Relaxed surfaces of H2S5Cd5BrCl (Pmn21)

Miller indices refer to the conventional cell with roughly a = 4.1 Å, b = 38.6 Å, c = 4.1 Å. A slab's termination, or an adsorbate's site, needn't be the most stable one. Unless it was free, the lattice is the bulk crystal's, which may come from another functional.

A (010) slab (2 Br, 10 Cd, 2 Cl, 4 H and 10 S atoms), relaxed in r2SCAN+rVV10:
28
Lattice="4.1231 0 0 0 4.1138 0 0 0 51.0312" pbc="T T F"
Cl 3.139 0 6.83
Cd 1.092 0 8.249
S 0.867 2.057 9.714
H 2.121 2.057 10.204
Br 2.853 0 12.315
Cd 0.793 0 13.923
S 0.785 2.057 15.39
Cd 2.846 2.057 16.86
S 2.849 0 18.335
Cd 0.789 0 19.805
S 0.765 2.057 21.28
Cd 2.81 2.057 22.751
S 3.057 0 24.225
H 1.819 0 24.757
H 3.881 2.057 26.274
S 0.996 2.057 26.806
Cd 0.748 0 28.281
S 2.826 0 29.751
Cd 2.851 2.057 31.226
S 0.787 2.057 32.696
Cd 0.785 0 34.171
S 2.847 0 35.641
Cd 2.855 2.057 37.108
Br 0.791 2.057 38.716
H 0.059 0 40.827
S 2.928 0 41.318
Cd 3.154 2.057 42.782
Cl 1.078 2.057 44.201

A (010) slab (2 Br, 10 Cd, 2 Cl, 4 H and 10 S atoms), relaxed in r2SCAN+rVV10:
28
Lattice="4.1231 0 0 0 4.1138 0 0 0 51.5381" pbc="T T F"
H 3.872 2.057 6.916
S 0.997 2.057 7.421
Cd 0.769 0 8.911
S 2.843 0 10.382
Cd 2.857 2.057 11.859
S 0.794 2.057 13.329
Cd 0.788 0 14.805
S 2.85 0 16.277
Cd 2.853 2.057 17.744
Br 0.789 2.057 19.353
H 0.047 0 21.445
S 2.917 0 21.939
Cd 3.142 2.057 23.403
Cl 1.067 2.057 24.798
Cl 3.129 0 26.74
Cd 1.08 0 28.135
S 0.856 2.057 29.599
H 2.108 2.057 30.093
Br 2.85 0 32.185
Cd 0.791 0 33.794
S 0.788 2.057 35.262
Cd 2.85 2.057 36.733
S 2.856 0 38.209
Cd 0.796 0 39.679
S 0.781 2.057 41.156
Cd 2.83 2.057 42.628
S 3.059 0 44.117
H 1.811 0 44.622

A (010) slab (4 Br, 20 Cd, 4 Cl, 8 H and 20 S atoms), relaxed in r2SCAN+rVV10 with the first 30 atoms held:
56
Lattice="4.1231 0 0 0 4.1138 0 0 0 89.658" pbc="T T F"
H 1.81 0 24.781
H 3.872 2.057 26.25
S 0.99 2.057 26.762
Cd 0.777 0 28.218
S 2.852 0 29.667
Cd 2.869 2.057 31.119
S 0.806 2.057 32.563
Cd 0.804 0 34.013
S 2.865 0 35.459
Cd 2.873 2.057 36.907
Br 0.809 2.057 38.493
H 0.028 0 40.518
S 2.902 0 41.011
Cd 3.106 2.057 42.46
Cl 1.033 2.057 43.841
Cl 3.094 0 45.817
Cd 1.045 0 47.198
S 0.84 2.057 48.647
H 2.089 2.057 49.14
Br 2.871 0 51.165
Cd 0.811 0 52.751
S 0.804 2.057 54.199
Cd 2.865 2.057 55.645
S 2.868 0 57.095
Cd 0.807 0 58.539
S 0.791 2.057 59.991
Cd 2.838 2.057 61.44
S 3.052 0 62.896
H 1.81 0 63.408
H 3.872 2.057 64.877
Cl 3.1 0 6.824
Cd 1.053 0 8.242
S 0.827 2.057 9.707
H 2.081 2.057 10.199
Br 2.813 0 12.315
Cd 0.754 0 13.923
S 0.745 2.057 15.39
Cd 2.806 2.057 16.861
S 2.81 0 18.336
Cd 0.75 0 19.806
S 0.725 2.057 21.282
Cd 2.768 2.057 22.753
S 3.037 0 24.223
S 0.975 2.057 65.435
Cd 0.707 0 66.905
S 2.787 0 68.376
Cd 2.812 2.057 69.852
S 0.748 2.057 71.322
Cd 0.745 0 72.797
S 2.807 0 74.268
Cd 2.815 2.057 75.735
Br 0.752 2.057 77.343
H 0.019 0 79.459
S 2.889 0 79.951
Cd 3.115 2.057 81.416
Cl 1.038 2.057 82.834

A (010) slab (4 Br, 20 Cd, 4 Cl, 8 H and 20 S atoms), relaxed in r2SCAN+rVV10 with the first 30 atoms held:
56
Lattice="4.1231 0 0 0 4.1138 0 0 0 90.1649" pbc="T T F"
Cl 1.033 2.057 24.781
Cl 3.094 0 26.757
Cd 1.045 0 28.138
S 0.84 2.057 29.587
H 2.089 2.057 30.081
Br 2.871 0 32.105
Cd 0.811 0 33.691
S 0.804 2.057 35.139
Cd 2.865 2.057 36.586
S 2.868 0 38.035
Cd 0.807 0 39.479
S 0.791 2.057 40.931
Cd 2.838 2.057 42.38
S 3.052 0 43.837
H 1.81 0 44.348
H 3.872 2.057 45.817
S 0.99 2.057 46.328
Cd 0.777 0 47.784
S 2.852 0 49.234
Cd 2.869 2.057 50.686
S 0.806 2.057 52.13
Cd 0.804 0 53.579
S 2.865 0 55.026
Cd 2.873 2.057 56.473
Br 0.809 2.057 58.06
H 0.028 0 60.084
S 2.902 0 60.578
Cd 3.106 2.057 62.027
Cl 1.033 2.057 63.408
Cl 3.094 0 65.384
H 3.807 2.057 6.898
S 0.93 2.057 7.407
Cd 0.699 0 8.896
S 2.774 0 10.367
Cd 2.793 2.057 11.844
S 0.73 2.057 13.314
Cd 0.729 0 14.79
S 2.791 0 16.26
Cd 2.8 2.057 17.727
Br 0.736 2.057 19.335
H 0.002 0 21.425
S 2.874 0 21.924
Cd 3.109 2.057 23.386
Cd 1.047 0 66.779
S 0.813 2.057 68.241
H 2.064 2.057 68.74
Br 2.798 0 70.829
Cd 0.738 0 72.438
S 0.729 2.057 73.905
Cd 2.79 2.057 75.375
S 2.791 0 76.851
Cd 0.731 0 78.321
S 0.713 2.057 79.798
Cd 2.761 2.057 81.269
S 2.992 0 82.758
H 1.745 0 83.267
